Relaxed structures: I-42d CdSnP2(110) on F-43m GaAs(110)

1 cell of CdSnP2(110) on 2 of GaAs(110), with [1-11] along [1-1-2]; the film is strained by −2.3% and −4.4% in the plane and +2.6% along its normal. The learned potential PET-MAD placed the film on the substrate, for up to three pairs of terminations. DFT then relaxed up to 6 Å on each side of the interface, with the rest of the substrate held and the rest of the film rigid, and the same atoms of each slab alone.

The strained slab of I-42d CdSnP2(110) alone (11 Cd, 22 P and 11 Sn atoms), relaxed in r2SCAN+rVV10:
44
Lattice="3.9949 5.6497 0 -3.9949 5.6497 0 0 0 35.84" pbc="T T F"
P 0.005 1.04 6.755
P 0.047 6.611 7.099
Sn 2.108 7.871 7.626
Cd -2.04 7.957 7.642
Cd -0.008 11.286 9.148
P -2.056 4.013 9.339
Sn -0.025 5.451 9.321
P 2.022 4.05 9.435
P -0.01 6.81 11.439
P 0.039 1.173 11.478
Sn -1.973 8.316 11.514
Cd 2.002 8.322 11.531
P 2.021 4.023 13.599
Cd 0.009 5.532 13.627
Sn 0.004 11.158 13.632
P -2.01 4.033 13.669
P -0.014 1.209 15.738
P 0.027 6.848 15.811
Sn 2.002 8.336 15.776
Cd -1.988 8.353 15.78
P -1.974 4.023 17.886
Sn 0.004 5.508 17.919
Cd 0.009 11.181 17.914
P 1.985 4.033 17.956
P -0.014 6.859 20.025
P 0.027 1.198 20.098
Sn -1.993 8.336 20.063
Cd 2.006 8.353 20.067
P -2.01 4.033 22.243
P 2.021 4.023 22.173
Cd 0.009 5.532 22.202
Sn 0.004 11.158 22.206
Cd -1.984 8.308 24.302
Sn 1.999 8.32 24.323
P -0.021 1.169 24.361
P 0.038 6.81 24.389
P -1.997 4.057 26.396
P 2.067 3.996 26.487
Sn 0.05 5.445 26.509
Cd 0.013 11.26 26.676
Sn -2.067 7.882 28.224
Cd 2.082 7.963 28.187
P -0.008 6.617 28.733
P 0.038 1.03 29.054
